Relaxed surfaces of Fe4Si2Ge2HfZr3 (Pmm2)

Miller indices refer to the conventional cell with roughly a = 5.3 Å, b = 5.3 Å, c = 6.9 Å. A slab's termination, or an adsorbate's site, needn't be the most stable one. Unless it was free, the lattice is the bulk crystal's, which may come from another functional.

A (001) slab (8 Fe, 4 Ge, 2 Hf, 4 Si and 6 Zr atoms, net moment 17.9 μB), relaxed in r2SCAN with the first 8 atoms held:
24
Lattice="5.2633 0 0 0 5.2669 0 0 0 26.7244" pbc="T T F"
Si 0 0 11.574
Ge 2.632 2.633 11.566
Zr 2.632 0 12.344
Zr 0 2.633 12.303
Hf 0 0 14.38
Zr 2.632 2.633 14.407
Ge 0 2.633 15.131
Si 2.632 0 15.15
Hf 0 0 7.842
Zr 2.632 2.633 7.767
Ge 0 2.633 8.146
Si 2.632 0 8.231
Fe 1.312 1.273 9.923
Fe 3.951 1.273 9.923
Fe 1.312 3.994 9.923
Fe 3.951 3.994 9.923
Fe 1.304 1.268 16.784
Fe 3.96 1.268 16.784
Fe 1.304 3.999 16.784
Fe 3.96 3.999 16.784
Si 0 0 18.48
Ge 2.632 2.633 18.515
Zr 0 2.633 18.933
Zr 2.632 0 18.959

A (011) slab (12 Fe, 6 Ge, 3 Hf, 6 Si and 9 Zr atoms, net moment 28.2 μB), relaxed in r2SCAN with the first 12 atoms held:
36
Lattice="5.2633 0 0 0 8.6645 0 0 0 26.309" pbc="T T F"
Hf 0 8.321 11.682
Ge 2.632 3.491 12.063
Fe 1.31 5.628 12.133
Fe 3.953 5.628 12.133
Si 2.632 7.709 12.15
Zr 0 2.907 12.51
Zr 2.632 1.235 13.79
Ge 0 0.66 14.23
Si 0 5.086 14.158
Fe 1.31 7.182 14.164
Fe 3.953 7.182 14.164
Zr 2.632 4.474 14.627
Hf 0 4.809 7.717
Ge 2.632 0.282 7.758
Si 2.632 4.421 7.869
Fe 1.336 2.413 8.084
Fe 3.927 2.413 8.084
Zr 0 8.471 8.392
Zr 2.632 6.712 9.498
Fe 1.306 3.988 10.008
Fe 3.958 3.988 10.008
Ge 0 6.175 10.016
Si 0 1.869 10.051
Zr 2.632 1.259 10.431
Hf 0 2.871 15.876
Si 2.632 2.253 16.248
Fe 1.32 0.152 16.29
Fe 3.944 0.152 16.29
Ge 2.632 6.645 16.292
Zr 0 6.094 16.79
Zr 2.632 4.321 17.889
Fe 1.286 1.735 18.198
Fe 3.978 1.735 18.198
Si 0 8.388 18.403
Ge 0 3.869 18.529
Zr 2.632 7.945 18.659

A (010) slab (8 Fe, 4 Ge, 2 Hf, 4 Si and 6 Zr atoms, net moment 20.1 μB), relaxed in r2SCAN with the first 12 atoms held:
24
Lattice="5.2633 0 0 0 6.8799 0 0 0 24.179" pbc="T T F"
Fe 1.31 0.002 10.057
Fe 3.953 0.002 10.057
Ge 0 1.664 11.412
Zr 2.632 2.388 11.412
Zr 0 4.492 11.412
Ge 2.632 5.229 11.412
Fe 1.31 0.002 12.767
Fe 3.953 0.002 12.767
Si 2.632 1.645 14.046
Hf 0 2.415 14.046
Zr 2.632 4.451 14.046
Si 0 5.221 14.046
Fe 1.301 0.026 7.664
Fe 3.963 0.026 7.664
Si 2.632 1.785 8.62
Si 0 5.096 8.605
Hf 0 2.368 8.843
Zr 2.632 4.507 8.812
Fe 1.311 0.001 15.359
Fe 3.953 0.001 15.359
Zr 2.632 2.383 16.577
Zr 0 4.493 16.58
Ge 0 1.67 16.763
Ge 2.632 5.215 16.771

A (012) slab (16 Fe, 8 Ge, 4 Hf, 8 Si and 12 Zr atoms, net moment 36 μB), relaxed in r2SCAN with the first 22 atoms held:
48
Lattice="5.2633 0 0 0 12.5815 0 0 0 27.6963" pbc="T T F"
Zr 2.632 7.491 11.556
Fe 1.31 12.16 11.701
Fe 3.953 12.16 11.701
Zr 2.632 4.158 11.843
Ge 2.632 10.121 12.345
Ge 0 3.762 12.449
Zr 0 9.719 12.961
Fe 1.31 1.719 13.099
Fe 3.953 1.719 13.099
Hf 0 6.378 13.26
Si 0 12.322 13.791
Si 2.632 5.957 13.905
Zr 2.632 11.9 14.436
Fe 1.31 3.988 14.581
Fe 3.953 3.988 14.581
Zr 2.632 8.568 14.723
Ge 2.632 1.949 15.225
Ge 0 8.172 15.329
Zr 0 1.547 15.841
Fe 1.31 6.129 15.98
Fe 3.953 6.129 15.98
Hf 0 10.787 16.14
Hf 0 9.805 7.847
Si 2.632 9.553 8.045
Fe 1.347 7.738 8.947
Fe 3.916 7.738 8.947
Zr 2.632 12.105 9.138
Ge 2.632 5.629 9.398
Ge 0 11.956 9.45
Zr 0 5.417 10.146
Fe 1.305 9.869 10.235
Fe 3.958 9.869 10.235
Hf 0 1.822 10.588
Si 2.632 1.534 10.994
Si 0 7.918 10.985
Si 0 4.172 16.685
Si 2.632 10.354 16.703
Zr 2.632 3.836 17.175
Fe 1.325 8.418 17.445
Fe 3.938 8.418 17.445
Zr 2.632 0.273 17.525
Ge 2.632 6.346 18.219
Ge 0 0.076 18.273
Zr 0 6.184 18.539
Fe 1.276 10.544 18.716
Fe 3.987 10.544 18.716
Si 0 8.728 19.606
Zr 2.632 8.457 19.914
